Relaxed crystal structures

LaAg8Al4 (I4/mmm), relaxed in r2SCAN:
{"group": "I4/mmm", "cell": {"a": 9.363, "c": 5.366}, "sites": [["La", "2a", 0, 0, 0], ["Ag", "8i", 0.3465, 0, 0], ["Ag", "8j", 0.2796, 0.5, 0], ["Al", "8f", 0.25, 0.25, 0.25]]}

YAu8Al4 (I4/mmm), relaxed in r2SCAN:
{"group": "I4/mmm", "cell": {"a": 9.099, "c": 5.527}, "sites": [["Y", "2a", 0, 0, 0], ["Au", "8i", 0.3246, 0, 0], ["Au", "8j", 0.2804, 0.5, 0], ["Al", "8f", 0.25, 0.25, 0.25]]}

BaAg8Al4 (I4/mmm), relaxed in r2SCAN:
{"group": "I4/mmm", "cell": {"a": 9.541, "c": 5.369}, "sites": [["Ba", "2a", 0, 0, 0], ["Ag", "8i", 0.3489, 0, 0], ["Ag", "8j", 0.2727, 0.5, 0], ["Al", "8f", 0.25, 0.25, 0.25]]}

MgNi4Al8 (I4/mmm), relaxed in r2SCAN:
{"group": "I4/mmm", "cell": {"a": 8.449, "c": 5.031}, "sites": [["Mg", "2a", 0, 0, 0], ["Ni", "8f", 0.25, 0.25, 0.25], ["Al", "8i", 0.3401, 0, 0], ["Al", "8j", 0.2782, 0.5, 0]]}

Li8SrAl4 (I4/mmm), relaxed in r2SCAN:
{"group": "I4/mmm", "cell": {"a": 9.711, "c": 5.45}, "sites": [["Li", "8i", 0.3447, 0, 0], ["Li", "8j", 0.2666, 0.5, 0], ["Sr", "2a", 0, 0, 0], ["Al", "8f", 0.25, 0.25, 0.25]]}

CaAg4Al8 (I4/mmm), relaxed in r2SCAN:
{"group": "I4/mmm", "cell": {"a": 9.154, "c": 5.453}, "sites": [["Ca", "2a", 0, 0, 0], ["Ag", "8f", 0.25, 0.25, 0.25], ["Al", "8i", 0.3543, 0, 0], ["Al", "8j", 0.2815, 0.5, 0]]}
